Relaxed structures: Fr2LiYAt6

In Fr2LiYAt6, one At atom in 24 was replaced by S or Se. All runs used one cell of 40 atoms, in which the atoms and the lattice relaxed.

Fr2LiYAt6 (Fm-3m), relaxed in r2SCAN (our DFT code):
{"group": "Fm-3m", "cell": {"a": 12.396}, "sites": [["At", "24e", 0, 0, 0.2489], ["Fr", "8c", 0.25, 0.25, 0.25], ["Li", "4a", 0, 0, 0], ["Y", "4b", 0, 0, 0.5]]}

Fr2LiYAt6 (Fm-3m), relaxed in PBEsol (our DFT code):
{"group": "Fm-3m", "cell": {"a": 12.137}, "sites": [["At", "24e", 0, 0, 0.247], ["Fr", "8c", 0.25, 0.25, 0.25], ["Li", "4a", 0, 0, 0], ["Y", "4b", 0, 0, 0.5]]}

Fr2LiYAt6 (Fm-3m), relaxed in HSE06 (VASP):
{"group": "Fm-3m", "cell": {"a": 12.38}, "sites": [["At", "24e", 0, 0, 0.2494], ["Fr", "8c", 0.25, 0.25, 0.25], ["Li", "4a", 0, 0, 0], ["Y", "4b", 0, 0, 0.5]]}

S substituting for At in Fr2LiYAt6 (Fm-3m), 1 in 24, relaxed in r2SCAN (our DFT code):
{"group": "P4mm", "cell": {"a": 12.365, "c": 12.269}, "sites": [["At", "1a", 0, 0, 0.2486], ["At", "1a", 0, 0, 0.7542], ["At", "1b", 0.5, 0.5, 0.2618], ["At", "2c", 0, 0.5, 0.2535], ["At", "2c", 0, 0.5, 0.748], ["At", "4e", 0, 0.2492, 0.0008], ["At", "4e", 0, 0.2512, 0.5013], ["At", "4f", 0.2469, 0.5, 0.5029], ["At", "4f", 0.253, 0.5, 0.0008], ["Fr", "4d", 0.2512, 0.2512, 0.2524], ["Fr", "4d", 0.2572, 0.2572, 0.7504], ["Li", "1a", 0, 0, 0.0008], ["Li", "1b", 0.5, 0.5, 0.9239], ["Li", "2c", 0, 0.5, 0.5022], ["S", "1b", 0.5, 0.5, 0.7355], ["Y", "1a", 0, 0, 0.5023], ["Y", "1b", 0.5, 0.5, 0.531], ["Y", "2c", 0, 0.5, 0.0003]]}

S substituting for At in Fr2LiYAt6 (Fm-3m), 1 in 24, relaxed in PBEsol (our DFT code):
{"group": "P4mm", "cell": {"a": 12.095, "c": 12.007}, "sites": [["At", "1a", 0, 0, 0.247], ["At", "1a", 0, 0, 0.756], ["At", "1b", 0.5, 0.5, 0.258], ["At", "2c", 0, 0.5, 0.2555], ["At", "2c", 0, 0.5, 0.7462], ["At", "4e", 0, 0.2472, 0.0003], ["At", "4e", 0, 0.2533, 0.5015], ["At", "4f", 0.2453, 0.5, 0.4998], ["At", "4f", 0.2552, 0.5, 0.0033], ["Fr", "4d", 0.2511, 0.2511, 0.2524], ["Fr", "4d", 0.2584, 0.2584, 0.7504], ["Li", "1a", 0, 0, 0.0008], ["Li", "1b", 0.5, 0.5, 0.9288], ["Li", "2c", 0, 0.5, 0.5019], ["S", "1b", 0.5, 0.5, 0.7374], ["Y", "1a", 0, 0, 0.5024], ["Y", "1b", 0.5, 0.5, 0.5302], ["Y", "2c", 0, 0.5, 0.0005]]}

Se substituting for At in Fr2LiYAt6 (Fm-3m), 1 in 24, relaxed in r2SCAN (our DFT code):
{"group": "P4mm", "cell": {"a": 12.377, "c": 12.282}, "sites": [["At", "1a", 0, 0, 0.2485], ["At", "1a", 0, 0, 0.754], ["At", "1b", 0.5, 0.5, 0.258], ["At", "2c", 0, 0.5, 0.2532], ["At", "2c", 0, 0.5, 0.748], ["At", "4e", 0, 0.2494, 0.0008], ["At", "4e", 0, 0.2513, 0.5011], ["At", "4f", 0.2471, 0.5, 0.5032], ["At", "4f", 0.2524, 0.5, 0.0003], ["Fr", "4d", 0.2509, 0.2509, 0.252], ["Fr", "4d", 0.2547, 0.2547, 0.7506], ["Li", "1a", 0, 0, 0.0005], ["Li", "1b", 0.5, 0.5, 0.9398], ["Li", "2c", 0, 0.5, 0.5021], ["Se", "1b", 0.5, 0.5, 0.7392], ["Y", "1a", 0, 0, 0.5017], ["Y", "1b", 0.5, 0.5, 0.5208], ["Y", "2c", 0, 0.5, 0.9997]]}

Se substituting for At in Fr2LiYAt6 (Fm-3m), 1 in 24, relaxed in PBEsol (our DFT code):
{"group": "P4mm", "cell": {"a": 12.114, "c": 12.005}, "sites": [["At", "1a", 0, 0, 0.2464], ["At", "1a", 0, 0, 0.7556], ["At", "1b", 0.5, 0.5, 0.254], ["At", "2c", 0, 0.5, 0.2553], ["At", "2c", 0, 0.5, 0.7457], ["At", "4e", 0, 0.2474, 0.0006], ["At", "4e", 0, 0.2532, 0.5009], ["At", "4f", 0.2456, 0.5, 0.5003], ["At", "4f", 0.2544, 0.5, 0.0019], ["Fr", "4d", 0.2508, 0.2508, 0.2518], ["Fr", "4d", 0.2556, 0.2556, 0.7503], ["Li", "1a", 0, 0, 0.0004], ["Li", "1b", 0.5, 0.5, 0.9482], ["Li", "2c", 0, 0.5, 0.5015], ["Se", "1b", 0.5, 0.5, 0.7431], ["Y", "1a", 0, 0, 0.5016], ["Y", "1b", 0.5, 0.5, 0.5225], ["Y", "2c", 0, 0.5, 0.9999]]}
